Relaxed crystal structures

Li2TcCl6 (Cmmm), relaxed in r2SCAN+rVV10:
{"group": "Cmmm", "cell": {"a": 4.788, "b": 16.393, "c": 4.911}, "sites": [["Tc", "2a", 0, 0, 0], ["Cl", "2b", 0.5, 0, 0], ["Cl", "2d", 0, 0, 0.5], ["Cl", "4i", 0, 0.1406, 0], ["Cl", "4j", 0, 0.3308, 0.5], ["Li", "4j", 0, 0.1892, 0.5]]}

Au2TcCl6 (P-1), relaxed in r2SCAN+rVV10:
{"group": "P-1", "cell": {"a": 6.257, "b": 6.408, "c": 6.516, "alpha": 101.97, "beta": 116.06, "gamma": 102.23}, "sites": [["Au", "1a", 0, 0, 0], ["Au", "1f", 0.5, 0, 0.5], ["Tc", "1e", 0.5, 0.5, 0], ["Cl", "2i", 0.1159, 0.1815, 0.7748], ["Cl", "2i", 0.2926, 0.7063, 0.782], ["Cl", "2i", 0.3771, 0.6172, 0.292]]}

NaTc2Te2I (Imm2), relaxed in r2SCAN+rVV10:
{"group": "Imm2", "cell": {"a": 13.917, "b": 4.333, "c": 6.904}, "sites": [["Na", "2a", 0, 0, 0], ["Tc", "4c", 0.3209, 0, 0.0116], ["I", "2b", 0, 0.5, 0.3123], ["Te", "4c", 0.3225, 0.5, 0.2435]]}

CsTc2Br9 (P-6m2), relaxed in r2SCAN+rVV10:
{"group": "P-6m2", "cell": {"a": 7.184, "c": 9.63}, "sites": [["Tc", "2g", 0, 0, 0.1736], ["Br", "3j", 0.84, 0.16, 0], ["Br", "6n", 0.1652, 0.8348, 0.3092], ["Cs", "1f", "2/3", "1/3", 0.5]]}

Ag2TcBr6 (R-3), relaxed in r2SCAN+rVV10:
{"group": "R-3", "cell": {"a": 6.781, "c": 17.832}, "sites": [["Ag", "6c", 0, 0, 0.2143], ["Tc", "3a", 0, 0, 0], ["Br", "18f", 0.047, 0.3244, 0.0812]]}

TcSb2 (Pnnm), relaxed in r2SCAN+rVV10:
{"group": "Pnnm", "cell": {"a": 6.105, "b": 6.807, "c": 3.203}, "sites": [["Tc", "2a", 0, 0, 0], ["Sb", "4g", 0.1862, 0.3606, 0]]}
